Relaxed surfaces of Cu2TeSe2 (C2/m)

Miller indices refer to the conventional cell with roughly a = 7.1 Å, b = 3.7 Å, c = 7.6 Å, beta = 98.6°. A slab's termination, or an adsorbate's site, needn't be the most stable one. Unless it was free, the lattice is the bulk crystal's, which may come from another functional.

A (11-2) slab (12 Cu, 12 Se and 6 Te atoms), relaxed in PBEsol with the first 10 atoms held:
30
Lattice="4.021 0 0 -0.2195 9.6398 0 0 0 27.2276" pbc="T T F"
Se 2.215 8.697 12.206
Cu 2.172 1.985 12.31
Te 3.151 6.009 12.345
Cu 0.328 0.394 12.38
Se 0.065 3.322 12.484
Se 0.804 1.061 14.744
Cu 0.542 3.988 14.847
Cu 2.718 2.397 14.918
Te 1.52 8.013 14.883
Se 2.456 5.325 15.022
Se 3.084 8.462 6.505
Se 1.133 5.025 6.624
Te 0.047 1.669 6.942
Cu 1.096 7.459 7.275
Cu 3.124 5.987 7.408
Cu 3.699 9.386 8.591
Te 0.709 3.562 8.839
Se 3.677 6.99 9.629
Cu 1.686 8.311 9.792
Se 1.179 1.01 10.153
Se 3.712 3.373 17.074
Cu 2.985 5.711 17.436
Se 0.994 7.032 17.598
Te 0.16 0.82 18.388
Cu 0.972 4.636 18.637
Cu 1.547 8.035 19.819
Cu 3.575 6.563 19.953
Te 0.823 2.713 20.285
Se 3.538 8.997 20.604
Se 1.587 5.56 20.723

A (10-1) slab (12 Cu, 12 Se and 6 Te atoms), relaxed in PBEsol with the first 16 atoms held:
30
Lattice="3.621 0 0 0 9.709 0 0 0 31.2121" pbc="T T F"
Te 0 5.21 11.409
Cu 1.811 8.914 11.809
Se 0 1.333 12.726
Se 1.811 6.837 12.89
Cu 0 8.965 13.807
Te 1.811 2.96 14.207
Cu 0 6.664 14.607
Se 1.811 8.792 15.524
Se 0 4.587 15.688
Cu 1.811 6.716 16.605
Te 0 0.711 17.005
Cu 1.811 4.414 17.405
Se 0 6.543 18.323
Se 1.811 2.338 18.486
Cu 0 4.466 19.403
Te 1.811 8.17 19.803
Se 0 6.207 7.223
Te 1.811 7.396 8.801
Cu 0 4.566 8.88
Se 1.811 2.948 9.154
Se 0 9.164 10.162
Cu 0 1.852 10.356
Cu 1.811 3.312 11.56
Cu 0 0.359 19.652
Cu 1.811 1.819 20.856
Se 1.811 4.215 21.05
Se 0 0.723 22.058
Cu 1.811 8.813 22.332
Te 0 5.984 22.412
Se 1.811 7.173 23.989

A (111) slab (10 Cu, 10 Se and 5 Te atoms), relaxed in PBEsol with the first 10 atoms held:
25
Lattice="4.021 0 0 0.6508 8.4349 0 0 0 28.5488" pbc="T T F"
Cu 0.432 3.877 12.718
Se 3.086 1.282 12.931
Te 3.041 7.006 13.465
Se 2.346 4.295 13.999
Cu 0.979 1.7 14.213
Cu 2.823 2.449 15.618
Se 2.106 8.289 15.831
Te 1.411 5.578 16.365
Se 0.716 2.867 16.9
Cu 3.369 0.272 17.113
Te 1.356 2.029 7.488
Se 1.567 4.688 7.506
Cu 3.583 6.069 8.048
Se 1.558 7.619 8.1
Cu 1.698 5.159 9.819
Se 0.698 2.464 10.023
Te 0.931 8.295 10.562
Se 3.683 5.501 11.069
Cu 2.603 3.105 11.287
Cu 0.64 4.594 18.718
Cu 2.154 8.247 18.679
Se 4.225 6.961 18.904
Cu 4.167 1.966 19.045
Te 2.636 4.014 20.197
Se 2.235 1.411 20.318
